Relaxed crystal structures

GaAlS3 (Cc), relaxed in r2SCAN:
{"group": "Cc", "cell": {"a": 11.255, "b": 6.453, "c": 7.063, "beta": 121.28}, "sites": [["Ga", "4a", 0, 0.0653, 0], ["Al", "4a", 0.3416, 0.0948, 0.0112], ["S", "4a", 0.1379, 0.0845, 0.3838], ["S", "4a", 0.466, 0.0873, 0.3914], ["S", "4a", 0.7995, 0.0924, 0.3736]]}

ScPt3Al (Cmmm), relaxed in r2SCAN:
{"group": "Cmmm", "cell": {"a": 20.123, "b": 4.095, "c": 3.766}, "sites": [["Pt", "2a", 0, 0, 0], ["Sc", "4g", 0.4046, 0, 0], ["Al", "4g", 0.2016, 0, 0], ["Pt", "2c", 0.5, 0, 0.5], ["Pt", "4h", 0.1047, 0, 0.5], ["Pt", "4h", 0.2971, 0, 0.5]]}

Ni3GaAl (C2/m), relaxed in r2SCAN:
{"group": "C2/m", "cell": {"a": 13.013, "b": 3.745, "c": 4.972, "beta": 108.26}, "sites": [["Ni", "2a", 0, 0, 0], ["Ni", "2c", 0, 0, 0.5], ["Ni", "4i", 0.2049, 0, 0.1178], ["Ni", "4i", 0.3934, 0, 0.6656], ["Al", "4i", 0.4098, 0, 0.1671], ["Ga", "4i", 0.1956, 0, 0.611]]}

CoAlS3 (Pnma), relaxed in r2SCAN:
{"group": "Pnma", "cell": {"a": 9.469, "b": 3.482, "c": 11.397}, "sites": [["Al", "4c", 0.2329, 0.25, 0.2049], ["Co", "4c", 0.4108, 0.25, 0.8938], ["S", "4c", 0.2526, 0.25, 0.3994], ["S", "4c", 0.4119, 0.25, 0.686], ["S", "4c", 0.4334, 0.25, 0.0918]]}

V3AlN (Cmcm), relaxed in r2SCAN:
{"group": "Cmcm", "cell": {"a": 2.886, "b": 10.389, "c": 7.983}, "sites": [["V", "8f", 0, 0.3743, 0.0372], ["V", "4c", 0, 0.0256, 0.25], ["Al", "4c", 0, 0.7418, 0.25], ["N", "4a", 0, 0, 0]]}

ScRh3Al (C2/m), relaxed in r2SCAN:
{"group": "C2/m", "cell": {"a": 14.143, "b": 4.132, "c": 5.379, "beta": 112.27}, "sites": [["Rh", "2a", 0, 0, 0], ["Rh", "2c", 0, 0, 0.5], ["Rh", "4i", 0.207, 0, 0.133], ["Rh", "4i", 0.384, 0, 0.646], ["Sc", "4i", 0.4094, 0, 0.1647], ["Al", "4i", 0.199, 0, 0.6199]]}

CsAlCl3 (R-3m), relaxed in r2SCAN:
{"group": "R-3m", "cell": {"a": 7.34, "c": 23.373}, "sites": [["Cs", "6c", 0, 0, 0.2286], ["Al", "6c", 0, 0, 0.0542], ["Cl", "18h", 0.1571, 0.8429, 0.0939]]}

La3AlN (Pm-3m), relaxed in SCAN:
{"group": "Pm-3m", "cell": {"a": 5.084}, "sites": [["La", "3c", 0, 0.5, 0.5], ["Al", "1a", 0, 0, 0], ["N", "1b", 0.5, 0.5, 0.5]]}

Sc3AlN (Pm-3m), relaxed in SCAN:
{"group": "Pm-3m", "cell": {"a": 4.398}, "sites": [["Sc", "3c", 0, 0.5, 0.5], ["Al", "1a", 0, 0, 0], ["N", "1b", 0.5, 0.5, 0.5]]}

Hf3AlN (Cmcm), relaxed in SCAN:
{"group": "Cmcm", "cell": {"a": 3.289, "b": 11.3, "c": 8.81}, "sites": [["Hf", "8f", 0, 0.3714, 0.0417], ["Hf", "4c", 0, 0.0421, 0.25], ["Al", "4c", 0, 0.7464, 0.25], ["N", "4a", 0, 0, 0]]}

La3AlC (Pm-3m), relaxed in SCAN:
{"group": "Pm-3m", "cell": {"a": 5.204}, "sites": [["La", "3c", 0, 0.5, 0.5], ["Al", "1a", 0, 0, 0], ["C", "1b", 0.5, 0.5, 0.5]]}

La3AlO (Pm-3m), relaxed in SCAN:
{"group": "Pm-3m", "cell": {"a": 5.027}, "sites": [["La", "3c", 0, 0.5, 0.5], ["Al", "1a", 0, 0, 0], ["O", "1b", 0.5, 0.5, 0.5]]}
